Relaxed structures: Lu3Ti on amorphous Al2O3

The learned potential PET-MAD made the oxide and the electrode by melting and quenching. DFT then relaxed the atoms toward forces of 0.1 eV/Å.

A periodic stack of oxide and electrode (Al58Lu34O87Ti11), relaxed in r2SCAN:
190
Lattice="10.5 0 0 0 10.5 0 0 0 27.165" pbc="T T T"
O 9.083 5.626 0.219
O 0.733 6.734 0.282
Al 4.638 1.298 0.43
O 3.253 2.413 0.394
Al 1.496 2.921 0.369
O 6.348 6.688 0.4
O 8.672 8.302 0.546
Al 8.357 10.166 0.491
O 1.057 1.238 1.128
Al 4.978 5.745 1.066
O 0.159 3.727 1.293
O 3.34 6.265 1.405
O 2.573 9.155 1.412
Al 7.237 7.834 1.46
Al 10.365 5.48 1.555
O 9.056 0.764 1.654
Al 9.11 2.607 1.688
O 6.931 9.55 1.672
O 5.387 1.384 2.045
O 7.59 3.451 2.353
O 5.567 4.962 2.514
Al 0.245 0.747 2.619
O 0.943 6.193 2.827
Al 6.298 0.06 2.914
Al 7.439 5.193 3.027
O 9.164 5.486 2.956
Al 2.615 6.504 2.997
Al 2.086 9.446 3.009
Al 6.107 2.696 3.091
O 7.091 7.112 3.071
O 0.271 9.519 3.154
O 9.896 2.079 3.428
O 2.064 0.663 3.524
O 7.045 1.354 3.898
O 2.783 8.055 3.905
O 3.171 5.268 4.14
Al 10.297 6.067 4.207
O 5.723 9.47 4.216
Al 4.982 5.068 4.261
O 4.987 3.235 4.404
Al 8.674 1.562 4.593
Al 6.424 7.796 4.594
O 6.838 4.937 4.692
Al 10.333 9.195 4.872
O 5.005 6.796 4.955
O 9.976 7.532 5.009
O 0.518 4.748 5.167
Al 2.047 0.912 5.257
O 8.982 10.398 5.262
Al 3.526 7.684 5.525
O 3.845 1.097 5.692
O 8.69 2.976 5.677
Al 2.218 5.007 5.686
Al 5.074 10.263 5.724
O 1.182 9.931 5.799
O 0.933 2.051 6.027
Al 4.5 2.745 6.093
Al 7.385 4.088 6.156
O 7.21 8.075 6.174
Al 10.371 3.486 6.373
O 2.412 6.637 6.368
O 4.038 9.066 6.447
O 3.197 3.827 6.529
O 6.465 0.258 6.638
Al 7.964 9.717 6.75
O 5.996 3.291 6.962
O 8.014 5.371 7.125
Lu 0.071 0.514 7.493
Al 7.301 6.925 7.587
Lu 1.564 6.939 8.335
O 5.753 6.549 8.41
Lu 3.371 10.175 8.402
Lu 6.589 1.437 8.521
Lu 1.955 3.221 8.526
Lu 9.346 4.997 8.924
Lu 5.255 4.465 8.957
O 8.357 7.156 9.01
Al 4.299 7.326 9.502
Lu 8.952 9.226 9.679
Ti 9.266 1.896 9.946
Ti 1.081 0.829 10.27
Lu 6.91 6.616 10.627
Lu 3.938 2.036 10.88
Lu 1.967 8.711 11.109
Ti 7.715 3.795 11.215
Lu 2.77 5.323 11.165
Lu 5.087 9.612 11.247
Ti 7.199 1.084 11.491
Lu 0.355 3.368 11.946
Lu 10.034 6.673 11.993
Lu 9.85 0 12.576
Ti 4.797 6.901 12.611
Ti 5.471 4.145 12.79
Lu 7.398 8.669 13.212
Ti 5.698 1.307 13.446
Lu 2.283 0.67 13.539
Ti 7.331 5.689 13.552
Ti 2.173 7.143 13.7
Lu 8.401 2.751 13.972
Lu 2.826 3.804 14.377
Lu 4.49 9.234 14.547
Lu 10.344 5.324 14.827
Lu 10.378 8.581 15.269
Lu 4.468 6.32 15.436
Lu 7.776 0.166 15.698
Ti 4.64 1.448 15.805
Lu 6.194 3.961 15.85
Ti 7.397 7.375 15.941
Lu 0.29 2.232 16.215
Lu 2.326 10.226 16.818
Lu 1.654 6.409 17.397
Lu 8.668 5.153 17.605
Lu 5.612 9.155 17.566
Lu 3.617 3.398 17.862
Al 5.735 6.216 18.025
Lu 7.134 2.243 18.43
Lu 8.891 8.796 18.406
O 5.199 7.69 19.073
O 8.565 3.799 19.31
O 1.448 5.934 19.537
O 9.171 7.224 20.044
O 3.731 3.746 20.076
O 6.046 1.76 20.239
O 7.416 9.21 20.181
Al 2.88 5.288 20.442
Al 0.205 6.572 20.64
Al 4.906 7.909 20.75
Al 6.476 0.081 20.865
Al 9.035 3.948 20.936
Al 5.039 3.011 21.08
O 3.552 6.861 21.126
Al 7.886 7.801 21.156
O 4.884 9.655 21.356
O 10.087 5.152 21.651
O 6.264 7.133 21.68
O 0.923 7.553 21.916
O 5.72 4.279 22.048
O 8.783 2.822 22.107
O 2.189 4.997 22.07
O 7.265 0.371 22.331
O 4.349 1.925 22.412
Al 2.49 6.714 22.646
O 8.656 7.715 22.739
Al 5.676 5.812 22.801
Al 4.114 10.388 22.798
Al 8.031 1.673 23.077
Al 0.684 4.753 23.11
O 2.455 0.596 23.222
Al 2.736 2.362 23.213
O 1.124 3.006 23.274
Al 10.346 7.544 23.465
O 4.112 6.304 23.609
O 3.194 8.725 23.58
O 1.115 6.304 23.966
O 0.212 9.25 23.97
O 9.42 1.223 24.158
Al 5.201 2.061 24.243
Al 1.862 9.758 24.182
O 5.056 0.281 24.274
O 6.934 2.281 24.328
O 6.737 6.142 24.25
Al 7.639 7.721 24.263
Al 0.006 2.544 24.562
O 3.695 3.012 24.565
O 9.911 4.178 24.744
Al 4.149 7.662 24.69
O 7.719 9.449 24.683
Al 9.331 10.076 24.759
O 9.257 7.303 25.075
O 5.715 8.224 25.157
Al 6.09 9.95 25.523
Al 6.324 5.693 25.947
O 2.026 10.016 25.93
O 0.942 2.075 25.956
O 7.226 4.245 26.009
Al 7.168 2.37 26.153
Al 8.958 4.311 26.23
O 3.196 7.557 26.187
O 5.351 2.362 26.313
Al 3.794 3.573 26.266
O 9.8 10.188 26.449
O 7.155 0.542 26.576
O 4.753 5.067 26.578
O 2.221 4.462 26.671
Al 0.803 0.496 26.756
Al 9.67 7.201 26.759
O 4.653 10.162 26.883
O 8.754 2.698 27.009
Al 2.336 6.199 27.019
Al 3.193 9.177 27.017

A periodic stack of oxide and electrode (Al58Lu34O87Ti11), relaxed in r2SCAN:
190
Lattice="10.5 0 0 0 10.5 0 0 0 26.8825" pbc="T T T"
O 6.847 2.518 0.158
O 2.085 2.006 0.34
O 2.127 9.991 0.398
O 6.518 7.544 0.569
Al 8.002 1.338 0.83
Al 1.809 8.099 0.813
O 3.698 7.941 1.038
O 4.898 3.734 1.093
Al 6.754 4.137 1.132
Al 10.128 10.128 1.09
O 10.484 3.205 1.34
Al 1.073 4.755 1.363
Al 2.162 0.876 1.652
O 0.214 8.52 1.667
O 1.661 6.569 1.913
O 9.989 5.418 1.994
O 8.696 0.379 2.164
O 6.567 5.486 2.305
Al 6.917 7.204 2.33
O 0.66 0.52 2.41
O 7.711 3.327 2.401
Al 3.896 3.445 2.519
Al 9.402 3.848 2.628
O 2.37 4.29 2.562
Al 10.354 7.032 2.614
O 3.412 1.682 2.712
Al 4.02 8.108 2.763
O 8.554 7.404 3.072
O 5.695 8.101 3.202
Al 9.802 0.879 3.527
O 3.264 9.504 3.585
Al 2.199 5.698 3.66
O 4.94 3.941 3.916
Al 6.828 4.486 3.871
O 3.623 6.743 3.852
Al 3.896 0.634 4.011
O 9.782 2.622 3.953
O 0.7 6.541 4.196
O 8.691 4.966 4.304
O 5.607 0.618 4.355
O 6.594 6.107 4.787
Al 8.208 6.85 4.774
O 9.634 10.448 4.947
Al 5.035 6.902 4.974
O 2.401 4.46 5.143
O 7.237 3.096 5.189
Al 8.978 3.498 5.288
O 7.456 8.607 5.304
Al 6.099 9.67 5.388
Al 4.124 4.194 5.547
Al 3.001 9.244 5.488
O 3.154 0.518 5.629
Al 6.119 1.847 5.66
O 4.694 8.56 5.7
Al 0.678 7.094 5.86
O 9.435 7.445 6.011
O 1.611 8.503 6.049
Al 8.963 9.286 5.978
O 4.631 2.63 6.244
O 4.539 5.751 6.272
O 6.586 0.424 6.59
O 10.077 3.753 6.606
Al 1.334 4.172 6.597
O 1.2 5.897 7.017
Al 3.43 1.542 7.182
O 2.151 2.818 7.376
O 8.818 9.486 7.722
Lu 4.903 6.763 8.196
Al 9.385 4.091 8.4
Lu 8.473 7.291 8.414
Lu 6.91 10.456 8.691
Lu 1.399 6.712 9.003
Lu 10.085 9.914 9.439
Lu 1.689 2.277 9.483
Lu 3.495 9.55 9.595
Lu 6.869 4.992 9.997
Ti 3.191 4.822 10.641
Ti 6.494 8.06 10.587
Lu 8.683 2.208 10.765
Lu 4.998 2.227 11.078
Lu 0.051 4.717 11.091
Ti 4.668 6.939 11.299
Ti 7.782 10.148 11.72
Lu 9.471 7.644 11.847
Ti 2.08 6.939 11.853
Lu 1.362 10.085 12.133
Lu 4.692 9.918 12.531
Lu 1.948 2.861 12.892
Lu 7.688 4.728 13.142
Lu 4.119 5.093 13.526
Ti 6.806 1.317 13.631
Lu 9.646 1.212 13.672
Lu 6.841 7.945 13.813
Ti 0.702 5.925 13.923
Ti 4.717 2.143 14.367
Lu 2.91 7.968 14.427
Ti 10.07 3.93 15
Lu 10.118 8.904 15.154
Lu 2.179 0.681 15.308
Ti 8.842 6.197 15.669
Lu 5.085 9.795 15.873
Lu 7.312 3.398 15.993
Lu 2.397 3.755 16.166
Lu 5.292 6.093 16.38
Ti 10.223 1.906 16.513
Lu 1.301 6.596 16.838
Lu 7.757 0.407 17.324
Lu 4.642 1.925 17.582
Lu 2.294 9.369 17.98
Lu 9.727 4.39 18.171
Lu 9.392 7.788 18.477
Al 1.367 1.813 18.603
Lu 5.984 8.315 18.925
O 7.916 9.376 18.937
O 1.542 0.128 19.484
O 4.422 1.852 19.754
O 7.186 1.1 19.937
Lu 2.514 6.266 19.984
Al 8.473 2.379 20.26
O 1.766 2.613 20.253
O 9.571 3.799 20.37
O 5.046 9.65 20.434
Al 8.34 10.234 20.443
O 9.62 1.026 20.548
Al 5.561 0.826 20.577
O 3.973 4.555 20.556
O 4.746 7.028 20.605
Al 3.445 2.884 20.727
Al 7.938 6.579 20.713
Al 0.445 10.415 20.794
O 9.749 9.066 21.024
Al 0.61 3.59 21.152
Al 5.229 5.484 21.312
O 6.946 5.138 21.375
Al 4.234 8.484 21.444
O 2.477 8.21 21.53
O 1.633 4.986 21.58
O 7.947 2.571 22.088
O 7.714 10.112 22.102
O 5.596 1.388 22.231
O 7.713 7.455 22.358
O 1 10.497 22.492
O 3.463 2.904 22.556
Al 7.884 4.239 22.597
Al 8.891 8.793 22.695
O 0.465 2.829 22.788
Al 2.942 4.609 22.771
Al 1.457 8.771 22.895
Al 7.349 1.117 23.026
O 4.542 5.426 23.006
O 5.051 8.66 23.032
O 9.332 4.92 23.376
Al 0.273 1.24 23.586
Al 6.625 8.035 23.646
O 10.392 8.219 23.586
Al 4.651 1.947 23.655
O 9.069 0.834 24.006
Al 0.306 4.157 23.953
O 7.026 4.412 24.144
O 1.876 5.019 24.145
Al 3.972 9.378 24.249
O 2.468 8.643 24.257
O 3.607 0.61 24.354
O 7.906 8.998 24.41
O 6.248 1.087 24.498
Al 5.376 5.131 24.602
O 6.288 6.808 24.894
O 4.734 3.378 24.972
O 1.131 1.454 25.09
Al 8.554 4.735 25.149
O 9.947 3.629 25.431
Al 10.345 7.797 25.354
Al 8.707 10.331 25.47
O 9.094 6.54 25.567
Al 2.337 5.761 25.725
O 4.993 9.076 25.666
O 4.11 6.089 25.795
Al 5.81 0.145 25.935
Al 2.619 0.834 25.954
O 1.357 7.232 26.143
Al 7.49 6.768 26.226
O 9.872 9.242 26.256
Al 0.403 2.529 26.6
Al 5.111 2.688 26.574
O 7.433 5.032 26.614
Al 4.858 7.551 26.61
O 4.48 1.064 26.68
O 1.664 4.517 26.663
O 7.359 10.464 26.694
O 9.592 1.145 26.816

A periodic stack of oxide and electrode (Al58Lu34O87Ti11), relaxed in r2SCAN:
190
Lattice="10.5 0 0 0 10.5 0 0 0 27.5496" pbc="T T T"
O 6.319 0.25 0.336
O 0.541 0.043 0.427
O 8.561 1.839 0.386
O 6.087 7.619 0.432
Al 9.723 7.481 0.741
Al 6.95 9.099 0.708
Al 6.839 6.089 0.758
Al 10.089 1.356 1.103
Al 1.765 9.421 1.265
O 5.369 5.247 1.444
Al 3.834 6.286 1.354
Al 2.69 1.777 1.536
O 8.381 6.66 1.624
O 0.72 7.995 1.698
Al 7.429 1.088 1.754
O 0.952 2.173 2.047
O 6.433 2.467 2.079
O 3.612 3.076 2.195
O 2.634 0.136 2.31
O 3.728 7.768 2.321
Al 5.324 3.704 2.421
O 2.551 5.452 2.409
O 7.312 9.808 2.351
O 9.191 1.128 2.639
Al 1.482 6.804 2.876
Al 8.654 6.263 3.29
O 10.456 5.935 3.352
Al 0.011 1.703 3.615
Al 2.937 4.036 3.582
O 7.797 4.852 3.803
O 4.676 4.364 3.976
Al 2.66 0.443 4.082
Al 4.063 8.057 4.056
Al 7.347 9.317 4.067
O 8.421 7.786 4.191
O 2.087 7.713 4.253
O 0.903 0.41 4.524
O 5.886 8.371 4.469
O 3.065 2.101 4.572
O 10.351 3.056 4.719
Al 0.147 4.822 4.708
O 3.721 9.751 4.809
O 1.901 4.724 4.935
O 7.665 0.137 5.17
O 4.286 6.796 5.42
Al 7.804 4.589 5.533
Al 4.838 5.134 5.51
O 9.366 5.628 5.76
Al 8.986 7.433 5.848
O 5.778 2.276 5.923
Al 1.515 7.816 5.87
O 10.361 8.518 5.86
Al 4.089 2.228 6.03
O 6.42 5.568 6.119
Al 5.945 7.552 6.089
Al 0.461 10.178 6.128
Al 7.244 1.431 6.299
O 8.295 3.021 6.28
Al 10.04 2.715 6.511
O 3.815 4.026 6.566
Al 3.757 9.744 6.623
O 2.001 9.33 6.707
Al 2.136 4.822 6.845
O 7.609 7.86 6.836
O 1.492 6.48 6.936
O 10.238 1.017 6.969
O 3.641 0.92 7.179
O 0.8 3.693 7.249
O 4.967 8.608 7.258
O 7.398 0.949 8.027
Al 8.374 8.196 8.583
Lu 4.52 3.977 8.786
Lu 9.356 0.795 9.029
Lu 1.076 7.164 9.015
Lu 4.81 7.401 9.223
Lu 2.883 0.694 9.368
Lu 1.084 3.599 9.474
Lu 6.39 10.235 9.499
Lu 8.318 5.587 10.042
Lu 6.812 2.685 10.761
Ti 2.927 5.489 10.802
Lu 9.516 8.788 11.117
Ti 5.452 5.077 11.278
Ti 3.725 2.825 11.374
Lu 2.884 8.365 11.541
Lu 9.769 2.958 11.875
Ti 6.494 7.824 11.918
Lu 4.715 0.089 12.299
Lu 1.386 0.733 12.35
Lu 0.313 6.011 12.429
Lu 7.846 0.419 12.844
Lu 7.714 5.198 13.13
Lu 4.275 6.324 13.819
Lu 5.595 2.88 14.043
Lu 2.191 3.686 13.982
Ti 8.611 8.018 13.954
Lu 1.531 8.202 14.52
Ti 6.026 8.873 14.534
Lu 9.405 3.137 15.129
Lu 10.173 0.077 15.198
Lu 3.449 0.559 15.361
Ti 9.892 6.297 15.517
Ti 7.136 0.862 15.8
Lu 6.782 6 15.998
Ti 1.943 5.792 16.316
Ti 4.351 3.919 16.666
Lu 4.13 7.867 16.916
Lu 7.942 8.764 16.936
Ti 7.236 3.333 17.09
Lu 1.602 2.805 17.209
Lu 9.203 1.086 18.018
Lu 0.675 8.464 17.955
Lu 9.659 5.231 18.282
Lu 5.283 1.344 18.496
Lu 2.656 5.243 19.015
Lu 5.98 4.839 19.171
Al 7.725 9.943 19.894
Al 7.975 2.721 20.04
Al 2.622 2.431 20.09
O 6.025 10.427 20.058
O 8.552 1.039 20.156
O 0.323 9.018 20.2
O 9.59 6.317 20.355
O 6.327 3.178 20.637
O 4.149 1.449 20.657
O 2.693 6.359 20.848
O 2.873 9.684 20.777
O 6.814 5.984 20.855
O 1.14 1.684 20.976
O 4.93 8.261 21.029
Al 9.76 7.928 21.137
Al 1.219 10.335 21.072
O 3.481 3.781 21.209
Al 8.412 5.252 21.159
Al 3.184 7.988 21.212
O 8.015 8.581 21.207
Al 4.654 10.185 21.175
O 9.11 3.561 21.251
Al 6.494 7.603 21.473
Al 4.933 2.775 21.602
Al 0.207 3 21.883
Al 2.71 5.086 22.121
O 0.953 4.663 22.307
O 0.754 10.087 22.738
O 0.134 7.52 22.751
O 8.611 5.711 22.882
O 2.912 8.022 22.946
O 5.045 10.231 22.971
O 2.853 1.552 23.173
O 5.493 2.484 23.245
Al 10.379 5.836 23.202
O 6.086 7.286 23.223
O 3.725 5.463 23.458
O 0.235 2.398 23.569
Al 4.248 7.08 23.705
Al 1.406 0.899 23.805
Al 1.311 8.592 23.825
Al 4.35 1.206 23.911
Al 7.297 6.214 24.033
Al 5.637 9.431 24.537
O 6.468 4.883 24.671
Al 5.6 3.441 24.778
O 0.085 5.221 24.84
O 2.088 9.961 24.778
O 7.27 9.309 25.009
Al 0.285 3.276 25.149
O 4.035 2.787 25.218
O 1.837 7.264 25.2
O 4.534 8.072 25.166
O 8.391 6.823 25.323
O 4.924 0.335 25.388
O 10.306 9.184 25.425
O 1.194 1.597 25.731
Al 8.667 8.618 25.691
O 9.236 3.545 25.947
Al 2.672 2.577 26.206
O 1.668 4.024 26.238
Al 9.144 5.394 26.151
Al 1.441 5.84 26.229
Al 3.134 7.924 26.245
Al 1.094 10.151 26.237
O 6.34 2.592 26.273
Al 5.275 1.229 26.845
Al 7.857 3.141 26.967
O 10.393 6.23 27.199
O 2.44 9.201 27.225
O 7.743 4.912 27.328
O 3.008 6.44 27.295
O 3.504 1.658 27.509
O 8.618 8.678 27.524

A periodic stack of oxide and electrode (Al58Lu34O87Ti11), relaxed in r2SCAN:
190
Lattice="10.5 0 0 0 10.5 0 0 0 26.0526" pbc="T T T"
Al 4.224 1.672 0.008
Al 4.907 4.897 0.239
Al 7.564 6.101 0.378
O 5.137 3.094 0.633
O 3.775 8.364 0.597
O 5.731 6.351 0.747
O 3.129 5.157 0.794
Al 2.16 7.312 1.026
Al 0.654 1.951 1.161
O 4.38 0.458 1.302
Al 6.761 2.816 1.347
O 0.699 6.089 1.289
Al 2.804 9.992 1.306
O 6.637 8.826 1.409
Al 8.347 0.502 1.589
O 1.475 3.342 1.722
O 8.518 6.778 1.757
Al 5.108 7.756 1.767
O 1.483 8.86 1.775
O 1.879 0.92 1.975
O 9.68 1.622 2.107
O 7.063 4.34 2.122
O 6.795 1.22 2.179
O 9.029 9.501 2.224
Al 2.078 4.968 2.331
Al 7.869 8.159 2.628
Al 9.928 6.071 2.733
O 2.919 6.762 2.761
Al 5.19 0.28 2.906
Al 0.159 9.124 2.918
Al 2.514 2.297 3.036
O 4.59 8.976 3.075
O 6.184 7.012 3.156
O 3.292 3.918 3.275
Al 6.928 5.38 3.55
O 0.685 5.074 3.568
O 10.249 7.596 3.623
O 3.967 1.364 3.749
Al 10.192 1.435 3.793
O 8.558 5.778 4.179
O 0.166 10.282 4.224
O 1.172 2.26 4.281
Al 5.904 8.436 4.393
O 6.088 10.271 4.436
Al 3.187 7.295 4.511
O 7.783 8.349 4.457
O 8.67 1.21 4.614
O 5.783 4.581 4.747
Al 3.967 4.4 4.808
Al 9.216 7.314 5.106
O 2.808 5.678 5.236
Al 7.109 0.885 5.313
Al 1.058 5.18 5.262
O 4.797 7.491 5.393
Al 4.144 1.528 5.523
O 2.186 8.314 5.588
O 5.848 2.032 5.697
Al 9.58 10.343 5.743
O 3.401 3.12 5.947
Al 1.478 2.251 6.072
O 0.056 6.37 6.111
O 2.659 0.756 6.181
O 9.824 8.677 6.232
Al 6.277 3.699 6.345
O 0.817 3.881 6.4
O 10.446 1.213 6.631
O 7.952 0.226 6.748
Al 3.042 9.547 6.671
Al 0.837 7.902 6.916
O 7.898 3.137 6.999
Lu 5.064 6.953 7.509
Al 8.887 1.75 7.661
O 1.637 9.323 7.854
Lu 0.062 4.919 8.195
Lu 3.568 3.752 8.334
Lu 1.075 0.771 8.644
Lu 6.861 10.043 8.62
Lu 7.057 3.75 9.014
Lu 3.05 8.858 9.607
Lu 10.147 8.429 10.344
Lu 7.292 6.919 10.388
Ti 1.295 2.95 10.545
Lu 9.15 1.261 10.592
Lu 2.24 5.819 10.701
Lu 4.224 1.358 10.847
Ti 9.127 4.286 11.04
Ti 1.242 0.419 11.667
Ti 7.03 2.528 11.748
Lu 5.309 4.808 11.91
Lu 6.941 9.945 12.005
Lu 4.526 7.925 12.341
Ti 1.756 8.278 12.467
Ti 0.046 2.85 12.915
Lu 10.403 6.099 12.984
Lu 2.891 3.243 13.186
Ti 8.121 4.159 13.648
Lu 7.274 7.241 13.749
Lu 9.786 9.476 13.748
Ti 8.397 1.454 13.859
Ti 5.88 2.436 14.012
Lu 3.192 0.076 14.094
Ti 2.792 5.965 14.237
Lu 6.325 10.09 15.313
Lu 5.499 5.196 15.462
Ti 4.253 7.837 15.473
Lu 0.561 4.059 15.597
Lu 1.351 8.117 15.6
Lu 3.776 2.77 16.238
Lu 0.758 0.975 16.29
Lu 8.881 6.26 16.38
Lu 7.763 2.595 16.505
Lu 3.762 10.013 17.537
Lu 2.877 5.854 17.561
Lu 8.78 9.763 17.562
Lu 6.053 7.626 17.703
O 10.482 0.387 18.355
O 9.638 5.976 18.364
Al 8.966 4.295 18.647
Lu 5.857 4.364 18.655
Al 2.891 2.09 18.791
O 2.499 0.329 19.112
Lu 6.362 1.063 19.225
Al 9.501 1.688 19.421
O 8.557 8.45 19.371
O 10.328 3.381 19.536
Al 9.876 7.266 19.495
O 0.803 8.327 19.695
Al 0.993 10.178 19.798
O 1.727 5.806 19.861
O 7.713 4.662 20.052
O 6.365 7.106 20.293
O 5.681 2.876 20.375
O 2.59 3.016 20.424
Al 1.194 4.16 20.356
O 4.448 5.185 20.667
Al 1.982 7.381 20.661
Al 7.373 8.601 20.685
O 10.233 0.587 20.788
O 8.291 2.135 20.756
O 9.461 6.44 21.044
O 3.645 8.013 20.957
O 7.127 10.267 20.974
Al 4.158 3.518 21.078
Al 4.866 6.75 21.243
Al 7.154 3.327 21.345
Al 7.693 6.03 21.273
O 1.759 9.952 21.487
O 4.465 0.464 21.893
Al 3.421 9.613 21.891
Al 8.039 0.882 21.975
O 0.633 4.438 22.059
O 7.607 7.755 22.267
Al 0.398 0.299 22.446
O 7.019 4.759 22.409
Al 0.036 6.112 22.412
O 1.38 7.264 22.354
O 6.853 1.96 22.754
O 4.625 3.274 22.763
Al 5.166 1.55 23.036
O 5.332 6.564 22.993
O 9.155 0.48 23.244
O 1.152 1.806 23.213
Al 0.404 3.399 23.481
Al 5.489 4.776 23.535
O 3.357 8.856 23.533
Al 6.628 7.593 23.717
O 9.853 6.217 23.931
Al 1.675 8.266 23.872
O 0.873 9.844 23.904
O 9.243 3.027 23.951
O 4.865 0.854 24.64
O 5.883 8.988 24.597
Al 1.572 0.882 24.73
O 4.114 4.774 24.692
O 1.045 4.4 24.831
Al 8.962 1.327 24.859
Al 4.204 9.539 24.941
Al 8.219 3.935 25.032
O 6.634 4.764 25.025
O 7.66 7.44 25.193
O 1.493 7.262 25.325
Al 2.635 4.132 25.446
O 2.696 2.356 25.465
Al 0.127 5.897 25.488
O 2.702 10.345 25.608
O 0.115 1.371 25.663
Al 7.202 9.05 25.807
O 8.207 10.486 25.894
O 7.898 2.48 26.022
O 9.033 5.087 26.046

A periodic stack of oxide and electrode (Al58Lu34O87Ti11), relaxed in r2SCAN:
190
Lattice="10.5 0 0 0 10.5 0 0 0 26.1381" pbc="T T T"
O 7.823 8.57 0.161
Al 10.33 3.577 0.583
O 2.155 6.134 0.617
O 7.3 5.782 0.666
Al 0.518 6.567 0.809
O 4.49 4.734 1.121
O 4.632 1.881 1.183
O 1.617 3.37 1.217
O 9.512 2.115 1.275
O 6.979 3.324 1.358
Al 5.198 0.068 1.541
O 6.961 0.396 1.53
O 2.788 9.618 1.486
Al 10.356 0.57 1.607
O 10.215 5.144 1.584
Al 7.544 9.166 1.825
Al 7.84 1.878 1.857
Al 5.292 3.328 1.929
Al 3.143 5.59 1.921
O 5.803 8.749 2.018
O 0.506 7.848 2.104
O 1.293 1.139 2.362
Al 7.428 5.956 2.43
O 9.136 10.078 2.494
Al 2.139 8.385 2.553
O 3.419 7.19 2.745
O 8.187 7.582 2.653
Al 1.766 2.915 2.969
O 4.524 0.173 3.206
Al 2.719 0.387 3.165
Al 5.071 7.67 3.207
O 5.912 6.108 3.333
O 2.645 4.627 3.364
O 8.275 4.724 3.416
Al 10.014 4.947 3.381
Al 9.735 7.928 3.413
O 8.05 1.873 3.613
O 5.787 3.446 3.615
O 0.318 3.471 3.88
O 1.853 9.47 3.957
O 2.754 1.93 4.087
Al 8.699 0.263 4.246
O 10.298 6.45 4.26
Al 7.586 3.382 4.471
Al 5.375 4.832 4.652
O 5.089 8.517 4.747
Al 5.357 10.277 4.743
O 9.518 9.06 4.753
O 10.253 0.862 4.972
O 7.136 10.228 4.958
Al 2.815 5.021 5.147
O 4.261 6.099 5.313
Al 0.013 2.554 5.43
Al 0.674 9.789 5.361
O 3.992 3.741 5.607
Al 3.242 2.079 5.845
O 8.89 3.195 5.813
O 6.698 4.402 5.763
O 4.188 0.47 5.866
Al 0.117 6.674 6.128
O 1.63 5.701 6.176
Al 4.804 7.54 6.21
O 1.513 2.678 6.346
Lu 7.948 8.725 6.584
O 9.211 5.812 6.802
O 1.651 10.243 6.758
O 6.363 7.371 6.973
Al 8.095 4.405 7.065
O 3.544 8.282 7.146
Al 3.414 10.141 7.398
Lu 5.093 4.019 7.627
Lu 2.459 6.613 8.1
Lu 0.431 9.313 8.321
Lu 1.874 2.624 8.507
Lu 8.667 1.749 8.598
Ti 6.333 6.744 8.891
Lu 9.405 6.134 9.008
Lu 5.334 1.312 9.45
Ti 7.096 4.104 9.806
Lu 8.027 9.417 9.916
Ti 4.408 5.345 10.233
Lu 4.042 8.821 10.221
Ti 0.058 0.611 10.687
Ti 10.286 3.226 10.691
Ti 1.501 5.021 10.657
Lu 0.868 7.826 11.187
Ti 8.249 1.768 11.646
Lu 3.071 2.608 11.688
Lu 6.391 7.451 11.981
Lu 9.202 5.537 12.26
Lu 3.4 6.554 12.769
Lu 9.27 9.394 12.941
Lu 5.735 0.457 13.04
Ti 0.33 1.641 13.013
Lu 5.927 4.216 12.975
Lu 2.562 9.949 13.034
Lu 1.329 4.365 13.902
Lu 8.719 2.917 14.773
Lu 7.535 6.666 14.841
Lu 0.956 7.606 14.796
Ti 4.791 8.455 14.823
Lu 2.979 1.897 14.999
Lu 7.622 9.842 15.526
Ti 5.888 2.523 15.64
Lu 0.177 0.347 15.946
Lu 4.096 5.516 15.999
Ti 5.094 0.276 16.232
Lu 2.859 9.225 17.306
Lu 0.948 4.045 17.449
Lu 7.178 4.654 17.425
Lu 9.673 7.845 17.564
Lu 5.82 7.982 17.632
Lu 7.583 1.193 18.016
Lu 4.119 2.434 18.049
O 2.423 3.4 18.91
Al 3.154 6.237 18.914
O 4.091 8.866 19.15
Al 9.326 5.211 19.381
O 7.492 5.041 19.53
O 6.595 7.614 19.7
O 9.653 8.465 19.694
Al 5.099 10.456 19.731
O 8.171 2.311 19.806
O 10.462 3.833 19.976
O 2.011 7.319 19.971
Al 7.878 8.79 19.98
O 6.994 10.374 19.977
Al 6.11 5.986 20.171
O 0.705 1.514 20.432
Al 1.714 3.106 20.462
O 4.277 5.978 20.476
Al 0.37 7.586 20.693
Al 9.661 2.264 20.772
Al 3.366 8.45 20.765
O 5.458 1.619 20.887
O 9.892 6.096 20.88
Al 7.22 1.456 21.027
O 1.997 9.519 21.293
O 4.643 9.71 21.388
O 8.871 0.798 21.645
O 2.738 2.02 21.603
O 1.942 4.635 21.571
Al 1.595 0.667 21.652
Al 0.184 4.842 21.83
O 7.933 8.517 21.791
O 6.51 5.878 21.994
Al 4.372 2.209 22.137
Al 3.472 5.448 22.091
O 10.077 3.209 22.291
O 4.633 3.944 22.285
O 3.205 7.559 22.385
O 7.207 2.847 22.588
O 0.455 7.736 22.552
Al 6.943 7.416 22.745
Al 8.579 9.918 22.66
Al 6.254 4.328 22.865
Al 5.37 10.073 22.948
Al 1.815 8.817 22.991
O 7.039 0.148 23.245
O 1.079 0.12 23.281
O 5.584 8.353 23.45
O 10.225 5.314 23.524
O 4.637 1.124 23.562
Al 9.786 7.033 23.814
Al 7.59 1.707 23.916
O 3.659 5.725 23.904
O 9.358 9.088 23.945
Al 9.879 3.537 24.018
O 7.913 6.908 24.136
Al 4.08 7.482 24.084
O 9.305 1.641 24.266
O 6.179 4.656 24.629
O 2.806 8.765 24.57
Al 0.43 0.946 24.733
O 0.741 2.952 25.077
O 3.85 3.235 25.193
O 6.641 2.22 25.264
Al 4.511 5.045 25.34
Al 4.928 1.701 25.367
O 8.992 3.998 25.519
O 5.118 6.898 25.521
O 2.148 0.968 25.566
O 10.272 7.351 25.565
Al 9.415 8.925 25.639
Al 6.902 7.095 25.664
Al 2.337 2.705 25.88
Al 7.287 4.08 25.921
Al 3.019 9.956 25.892
O 4.728 10.415 25.907
O 10.373 10.321 26.133
